Relaxed structures from a DFT study of a vacancy of Ga next to interstitial H in GaP (F-43m)

They can include metastable forms, forms that only their symmetry keeps from distorting, and reference structures, such as a clean host or a free molecule. Many lattices were held, and may come from another functional. Learned potentials proposed many of the starting structures, and made any amorphous part.

A supercell with the defect (31 Ga, 1 H and 32 P atoms, net moment 2 μB), relaxed in r2SCAN:
64
Lattice="0 0 10.9039 0 10.9039 0 -10.9039 0 0" pbc="T T T"
Ga 0 5.455 0.003
Ga -8.181 8.179 0.004
Ga -2.718 8.204 0.034
Ga -0.026 10.897 0.034
P -4.163 1.436 1.289
P -9.539 1.362 1.364
P -6.823 4.096 1.359
P -1.356 4.087 1.369
P -9.543 6.817 1.365
P -4.087 6.813 1.364
P -6.812 9.533 1.37
P -1.384 9.563 1.41
H -3.345 0.618 2.106
Ga -0.026 2.691 2.733
Ga -5.478 2.75 2.746
Ga -8.183 5.457 2.72
Ga -2.724 5.455 2.727
Ga -5.415 8.203 2.734
Ga -0.018 8.196 2.717
Ga -8.181 10.901 2.728
P -1.385 1.314 4.066
P -6.812 1.354 4.096
P -9.545 4.08 4.091
P -4.081 4.086 4.095
P -6.807 6.819 4.091
P -1.361 6.815 4.091
P -9.541 9.538 4.091
P -4.04 9.564 4.066
Ga -0.019 0.009 5.433
Ga -2.717 2.691 5.426
Ga -0.004 5.452 5.447
Ga -8.177 8.182 5.447
Ga -2.736 8.197 5.433
Ga -5.415 10.895 5.426
Ga -8.18 2.722 5.451
Ga -5.447 5.454 5.45
P -9.543 1.361 6.812
P -4.087 1.362 6.816
P -6.815 4.09 6.813
P -1.36 4.081 6.81
P -9.541 6.815 6.814
P -4.087 6.817 6.812
P -6.807 9.538 6.81
P -1.361 9.538 6.814
Ga -8.183 0.005 8.172
Ga -5.453 2.727 8.171
Ga 0 2.723 8.174
Ga -8.181 5.456 8.174
Ga -2.731 5.457 8.173
Ga -5.448 8.178 8.175
Ga -0.004 8.183 8.177
Ga -2.724 10.902 8.174
P -6.823 1.366 9.533
P -1.356 1.356 9.543
P -9.542 4.09 9.54
P -4.092 4.096 9.533
P -6.816 6.816 9.54
P -1.36 6.819 9.548
P -9.545 9.538 9.549
P -4.082 9.534 9.543
Ga -8.185 2.727 10.902
Ga -2.705 2.751 10.879
Ga -5.453 5.459 10.902
Ga -5.478 10.883 10.878

A supercell with the defect (31 Ga, 1 H and 32 P atoms, net moment 2 μB), relaxed in HSE06:
64
Lattice="0 0 10.9039 0 10.9039 0 -10.9039 0 0" pbc="T T T"
Ga 0 5.455 0.003
Ga -8.18 8.178 0.004
Ga -2.722 8.202 0.034
Ga -0.023 10.901 0.033
P -4.165 1.439 1.285
P -9.537 1.362 1.363
P -6.824 4.098 1.358
P -1.357 4.087 1.368
P -9.543 6.818 1.364
P -4.088 6.812 1.363
P -6.813 9.535 1.368
P -1.383 9.562 1.413
H -3.348 0.621 2.103
Ga -0.024 2.691 2.729
Ga -5.478 2.752 2.744
Ga -8.183 5.457 2.722
Ga -2.724 5.454 2.727
Ga -5.417 8.202 2.73
Ga -0.013 8.192 2.723
Ga -8.179 10.902 2.727
P -1.384 1.311 4.067
P -6.813 1.357 4.094
P -9.547 4.079 4.09
P -4.083 4.086 4.094
P -6.805 6.82 4.091
P -1.36 6.813 4.091
P -9.538 9.538 4.091
P -4.037 9.563 4.067
Ga -0.013 0.003 5.438
Ga -2.722 2.691 5.427
Ga -0.003 5.45 5.448
Ga -8.176 8.181 5.449
Ga -2.73 8.192 5.438
Ga -5.417 10.9 5.428
Ga -8.18 2.721 5.451
Ga -5.448 5.454 5.451
P -9.544 1.361 6.812
P -4.089 1.363 6.818
P -6.817 4.091 6.812
P -1.361 4.08 6.808
P -9.542 6.815 6.814
P -4.088 6.818 6.812
P -6.806 9.539 6.809
P -1.36 9.538 6.817
Ga -8.183 0.004 8.172
Ga -5.454 2.728 8.171
Ga 0 2.722 8.175
Ga -8.181 5.455 8.175
Ga -2.73 5.457 8.172
Ga -5.448 8.178 8.175
Ga -0.003 8.181 8.179
Ga -2.724 10.902 8.175
P -6.824 1.367 9.531
P -1.358 1.358 9.542
P -9.543 4.091 9.539
P -4.094 4.098 9.531
P -6.817 6.817 9.539
P -1.361 6.821 9.55
P -4.084 9.536 9.542
P -9.547 9.539 9.55
Ga -8.184 2.728 10.901
Ga -2.707 2.753 10.877
Ga -5.454 5.459 10.902
Ga -5.478 10.885 10.877

A supercell with the defect (31 Ga, 1 H and 32 P atoms, net moment 2 μB), relaxed in PBEsol:
64
Lattice="0 0 10.9039 0 10.9039 0 -10.9039 0 0" pbc="T T T"
Ga -8.183 2.726 0
Ga -5.452 5.458 0
Ga -0.002 5.456 0.003
Ga -8.181 8.181 0.003
Ga -2.707 8.208 0.042
Ga -0.029 10.886 0.041
P -4.148 1.422 1.304
P -9.541 1.361 1.365
P -6.817 4.091 1.363
P -1.353 4.085 1.373
P -9.546 6.82 1.364
P -4.087 6.815 1.365
P -6.81 9.53 1.374
P -1.416 9.596 1.436
H -3.315 0.59 2.137
Ga -5.469 2.743 2.75
Ga -0.03 2.684 2.743
Ga -8.184 5.456 2.716
Ga -2.724 5.456 2.728
Ga -5.41 8.208 2.746
Ga -0.03 8.209 2.704
Ga -8.181 10.902 2.728
P -1.417 1.288 4.033
P -4.013 9.596 4.032
P -6.81 1.352 4.1
P -9.546 4.082 4.092
P -4.078 4.085 4.099
P -6.811 6.818 4.091
P -1.363 6.82 4.089
P -9.546 9.541 4.089
Ga -0.03 0.022 5.421
Ga -8.181 2.722 5.449
Ga -2.707 2.683 5.42
Ga -5.449 5.456 5.449
Ga -0.008 5.455 5.444
Ga -8.182 8.185 5.444
Ga -2.748 8.209 5.42
Ga -5.409 10.884 5.421
P -9.546 1.361 6.81
P -4.087 1.36 6.814
P -6.815 4.089 6.815
P -1.36 4.082 6.81
P -9.542 6.816 6.814
P -4.088 6.82 6.81
P -6.809 9.537 6.81
P -1.363 9.541 6.809
Ga -8.182 0.01 8.172
Ga -5.452 2.726 8.172
Ga -0.002 2.723 8.174
Ga -8.182 5.457 8.173
Ga -2.735 5.456 8.172
Ga -5.448 8.18 8.174
Ga -0.008 8.186 8.174
Ga -2.724 10.902 8.174
P -6.817 1.363 9.538
P -1.353 1.352 9.545
P -9.541 4.089 9.541
P -4.09 4.091 9.538
P -6.815 6.815 9.541
P -1.361 6.818 9.545
P -9.544 9.538 9.545
P -4.078 9.531 9.545
Ga -2.702 2.744 10.886
Ga -5.469 10.88 10.886

A supercell with the defect (31 Ga, 1 H and 32 P atoms, net moment 2 μB), relaxed in RPBE:
64
Lattice="0 0 10.9039 0 10.9039 0 -10.9039 0 0" pbc="T T T"
Ga -8.183 2.727 -0.001
Ga -5.452 5.458 -0.001
Ga -0.003 5.455 0.004
Ga -8.181 8.181 0.004
Ga -2.706 8.217 0.054
Ga -0.038 10.884 0.053
P -4.143 1.415 1.309
P -9.539 1.36 1.366
P -6.818 4.092 1.363
P -1.352 4.082 1.375
P -9.552 6.825 1.365
P -4.086 6.814 1.366
P -6.808 9.529 1.375
P -1.436 9.616 1.467
H -3.319 0.592 2.132
Ga -0.038 2.673 2.745
Ga -8.186 5.46 2.718
Ga -2.723 5.455 2.728
Ga -5.398 8.217 2.747
Ga -0.035 8.213 2.708
Ga -8.18 10.901 2.728
Ga -5.469 2.742 2.751
P -1.437 1.258 4.012
P -3.984 9.617 4.013
P -6.808 1.35 4.1
P -9.55 4.077 4.089
P -4.077 4.082 4.1
P -6.803 6.824 4.09
P -1.361 6.818 4.09
P -9.544 9.539 4.09
Ga -0.035 0.018 5.416
Ga -8.181 2.722 5.449
Ga -2.706 2.671 5.412
Ga -5.447 5.455 5.449
Ga -0.007 5.452 5.445
Ga -8.178 8.185 5.445
Ga -2.744 8.214 5.415
Ga -5.398 10.883 5.413
P -9.552 1.36 6.804
P -4.086 1.36 6.815
P -6.815 4.089 6.814
P -1.362 4.076 6.805
P -9.542 6.816 6.814
P -4.086 6.825 6.804
P -6.803 9.54 6.806
P -1.361 9.539 6.811
Ga -8.186 0.008 8.17
Ga -5.452 2.726 8.172
Ga -0.003 2.722 8.174
Ga -8.182 5.457 8.173
Ga -2.734 5.46 8.17
Ga -5.447 8.181 8.174
Ga -0.007 8.185 8.177
Ga -2.723 10.901 8.175
P -6.818 1.362 9.537
P -1.352 1.351 9.547
P -9.542 4.089 9.54
P -4.089 4.092 9.538
P -6.815 6.815 9.54
P -4.077 9.53 9.547
P -1.362 6.824 9.553
P -9.55 9.54 9.553
Ga -2.701 2.743 10.887
Ga -5.469 10.878 10.886
